Relaxed surfaces of IrCo4Pd4 (Cmcm)

Miller indices refer to the conventional cell with roughly a = 7.9 Å, b = 4.6 Å, c = 13.1 Å. A slab's termination, or an adsorbate's site, needn't be the most stable one. Unless it was free, the lattice is the bulk crystal's, which may come from another functional.

A (001) slab (8 Co, 2 Ir and 8 Pd atoms, net moment 21.5 μB), relaxed in r2SCAN:
18
Lattice="4.5911 0 0 -2.2739 3.9884 0 0 0 25.1696" pbc="T T F"
Pd 1.909 0.62 7.149
Pd -0.407 1.965 7.149
Co 1.891 3.255 7.348
Ir 0.333 0.574 9.302
Co 2.635 1.963 9.308
Co 0.4 3.261 9.308
Co 1.908 3.284 11.372
Pd 1.897 0.637 11.467
Pd -0.386 1.963 11.467
Pd 2.703 2.025 13.703
Pd 0.421 3.351 13.703
Co 0.409 0.705 13.797
Co 1.917 0.727 15.861
Co -0.318 2.026 15.861
Ir 1.984 3.415 15.867
Co 0.426 0.733 17.822
Pd 2.724 2.023 18.02
Pd 0.408 3.369 18.02

A (001) slab with O added as an adsorbate (24 Co, 6 Ir, 1 O and 24 Pd atoms, net moment 65.8 μB), relaxed in r2SCAN with the first 27 atoms held:
55
Lattice="-6.865 3.9884 0 -0.0433 -7.9769 0 0 0 25.1696" pbc="T T F"
Pd -0.45 -6.012 5.899
Pd -4.999 -3.369 5.899
Pd -0.408 -3.369 5.899
Pd -2.724 -2.023 5.899
Pd -2.682 0.62 5.899
Pd -4.998 1.965 5.899
Co -2.743 -4.721 6.098
Co -5.017 -0.733 6.098
Co -0.426 -0.733 6.098
Co -1.999 -6.014 8.058
Co -4.234 -4.716 8.058
Ir -6.575 -3.415 8.052
Ir -1.984 -3.415 8.052
Co -4.273 -2.026 8.058
Co -6.508 -0.727 8.058
Co -1.917 -0.727 8.058
Ir -4.258 0.574 8.052
Co -6.547 1.963 8.058
Co -2.727 -4.693 10.122
Co -5.001 -0.705 10.122
Co -0.409 -0.705 10.122
Pd -0.429 -6.014 10.217
Pd -5.012 -3.351 10.217
Pd -0.421 -3.351 10.217
Pd -2.703 -2.025 10.217
Pd -2.695 0.637 10.217
Pd -4.977 1.963 10.217
Pd -1.926 -5.951 12.446
Pd -4.207 -4.623 12.446
Pd -6.482 -0.634 12.445
Co -1.904 -3.28 12.546
Pd -4.197 -1.958 12.46
Pd -1.891 -0.633 12.45
Pd -6.475 2.024 12.45
Co -6.486 -3.277 12.56
Co -4.174 0.705 12.555
Co -0.349 -5.96 14.605
Ir -2.646 -4.579 14.613
Co -4.976 -3.256 14.61
Co -0.395 -3.282 14.603
Co -2.629 -1.951 14.609
Ir -4.944 -0.57 14.622
Ir -0.319 -0.562 14.608
Co -2.66 0.74 14.613
Co -4.899 2.024 14.591
Co -1.888 -3.23 16.541
Co -6.451 -3.334 16.641
Co -4.144 0.741 16.557
Pd -4.219 -4.625 16.748
Pd -4.146 -1.978 16.748
Pd -6.443 1.994 16.724
Pd -1.923 -5.93 16.827
Pd -1.909 -0.629 16.754
Pd -6.455 -0.603 16.866
O -0.165 -6.303 17.967

A (001) slab with O added as an adsorbate (24 Co, 6 Ir, 1 O and 24 Pd atoms, net moment 65.9 μB), relaxed in r2SCAN with the first 27 atoms held:
55
Lattice="-6.865 3.9884 0 -0.0433 -7.9769 0 0 0 25.1696" pbc="T T F"
Pd -0.45 -6.012 5.899
Pd -4.999 -3.369 5.899
Pd -0.408 -3.369 5.899
Pd -2.724 -2.023 5.899
Pd -2.682 0.62 5.899
Pd -4.998 1.965 5.899
Co -2.743 -4.721 6.098
Co -5.017 -0.733 6.098
Co -0.426 -0.733 6.098
Co -1.999 -6.014 8.058
Co -4.234 -4.716 8.058
Ir -6.575 -3.415 8.052
Ir -1.984 -3.415 8.052
Co -4.273 -2.026 8.058
Co -6.508 -0.727 8.058
Co -1.917 -0.727 8.058
Ir -4.258 0.574 8.052
Co -6.547 1.963 8.058
Co -2.727 -4.693 10.122
Co -5.001 -0.705 10.122
Co -0.409 -0.705 10.122
Pd -0.429 -6.014 10.217
Pd -5.012 -3.351 10.217
Pd -0.421 -3.351 10.217
Pd -2.703 -2.025 10.217
Pd -2.695 0.637 10.217
Pd -4.977 1.963 10.217
Pd -4.205 -1.958 12.446
Pd -6.479 2.028 12.445
Pd -1.931 -5.949 12.452
Pd -4.212 -4.623 12.454
Co -6.495 -3.276 12.543
Pd -6.487 -0.634 12.456
Pd -1.897 -0.63 12.45
Co -1.907 -3.277 12.563
Co -4.178 0.707 12.554
Co -0.367 -5.956 14.613
Ir -2.628 -4.551 14.622
Co -4.98 -3.266 14.596
Co -0.41 -3.257 14.614
Co -2.631 -1.955 14.6
Ir -4.931 -0.591 14.617
Ir -0.326 -0.581 14.597
Co -2.657 0.747 14.618
Co -4.903 2.019 14.605
Co -4.144 0.731 16.544
Co -6.465 -3.272 16.551
Pd -4.246 -4.613 16.747
Co -1.925 -3.247 16.67
Pd -1.905 -0.616 16.73
Pd -4.175 -1.971 16.756
Pd -6.453 -0.618 16.807
Pd -6.451 2.035 16.757
Pd -1.909 -5.978 16.866
O -1.308 -4.245 17.992

A (001) slab with O added as an adsorbate (24 Co, 6 Ir, 1 O and 24 Pd atoms, net moment 65.9 μB), relaxed in r2SCAN with the first 27 atoms held:
55
Lattice="-6.865 3.9884 0 -0.0433 -7.9769 0 0 0 25.1696" pbc="T T F"
Pd -0.45 -6.012 5.899
Pd -4.999 -3.369 5.899
Pd -0.408 -3.369 5.899
Pd -2.724 -2.023 5.899
Pd -2.682 0.62 5.899
Pd -4.998 1.965 5.899
Co -2.743 -4.721 6.098
Co -5.017 -0.733 6.098
Co -0.426 -0.733 6.098
Co -1.999 -6.014 8.058
Co -4.234 -4.716 8.058
Ir -6.575 -3.415 8.052
Ir -1.984 -3.415 8.052
Co -4.273 -2.026 8.058
Co -6.508 -0.727 8.058
Co -1.917 -0.727 8.058
Ir -4.258 0.574 8.052
Co -6.547 1.963 8.058
Co -2.727 -4.693 10.122
Co -5.001 -0.705 10.122
Co -0.409 -0.705 10.122
Pd -0.429 -6.014 10.217
Pd -5.012 -3.351 10.217
Pd -0.421 -3.351 10.217
Pd -2.703 -2.025 10.217
Pd -2.695 0.637 10.217
Pd -4.977 1.963 10.217
Pd -4.201 -1.957 12.448
Pd -6.484 -0.631 12.449
Pd -6.477 2.028 12.449
Pd -1.93 -5.949 12.451
Pd -4.212 -4.623 12.452
Co -1.905 -3.281 12.55
Pd -1.895 -0.634 12.45
Co -4.175 0.715 12.548
Co -6.495 -3.278 12.566
Co -0.352 -5.946 14.606
Ir -2.655 -4.572 14.61
Co -4.988 -3.251 14.607
Co -0.393 -3.242 14.614
Co -2.619 -1.95 14.614
Ir -4.919 -0.568 14.597
Ir -0.324 -0.56 14.607
Co -2.66 0.709 14.617
Co -4.93 2.027 14.616
Co -1.895 -3.266 16.554
Co -6.45 -3.201 16.621
Co -4.16 0.741 16.556
Pd -4.169 -1.94 16.735
Pd -6.485 -0.597 16.735
Pd -1.912 -5.928 16.761
Pd -4.203 -4.597 16.76
Pd -1.925 -0.618 16.861
Pd -6.446 2.007 16.86
O -0.125 -0.216 17.957

A (001) slab (24 Co, 6 Ir and 24 Pd atoms, net moment 65.6 μB), relaxed in r2SCAN with the first 27 atoms held:
54
Lattice="-6.865 3.9884 0 -0.0433 -7.9769 0 0 0 25.1696" pbc="T T F"
Pd -0.45 -6.012 5.899
Pd -4.999 -3.369 5.899
Pd -0.408 -3.369 5.899
Pd -2.724 -2.023 5.899
Pd -2.682 0.62 5.899
Pd -4.998 1.965 5.899
Co -2.743 -4.721 6.098
Co -5.017 -0.733 6.098
Co -0.426 -0.733 6.098
Co -1.999 -6.014 8.058
Co -4.234 -4.716 8.058
Ir -6.575 -3.415 8.052
Ir -1.984 -3.415 8.052
Co -4.273 -2.026 8.058
Co -6.508 -0.727 8.058
Co -1.917 -0.727 8.058
Ir -4.258 0.574 8.052
Co -6.547 1.963 8.058
Co -2.727 -4.693 10.122
Co -5.001 -0.705 10.122
Co -0.409 -0.705 10.122
Pd -0.429 -6.014 10.217
Pd -5.012 -3.351 10.217
Pd -0.421 -3.351 10.217
Pd -2.703 -2.025 10.217
Pd -2.695 0.637 10.217
Pd -4.977 1.963 10.217
Pd -1.927 -5.956 12.45
Pd -4.21 -4.629 12.449
Pd -6.483 -0.641 12.448
Pd -1.892 -0.64 12.449
Co -6.494 -3.288 12.547
Co -1.904 -3.287 12.546
Pd -4.2 -1.967 12.451
Co -4.177 0.701 12.545
Pd -6.475 2.021 12.451
Co -0.355 -5.96 14.605
Ir -2.647 -4.569 14.611
Co -4.984 -3.268 14.607
Co -0.396 -3.266 14.605
Co -2.629 -1.967 14.606
Ir -4.921 -0.581 14.611
Ir -0.329 -0.582 14.612
Co -2.668 0.72 14.606
Co -4.903 2.021 14.606
Co -6.477 -3.266 16.562
Co -1.886 -3.262 16.56
Co -4.159 0.725 16.561
Pd -1.903 -5.964 16.759
Pd -4.221 -4.617 16.766
Pd -4.179 -1.973 16.763
Pd -6.497 -0.63 16.758
Pd -1.904 -0.628 16.766
Pd -6.452 2.013 16.765
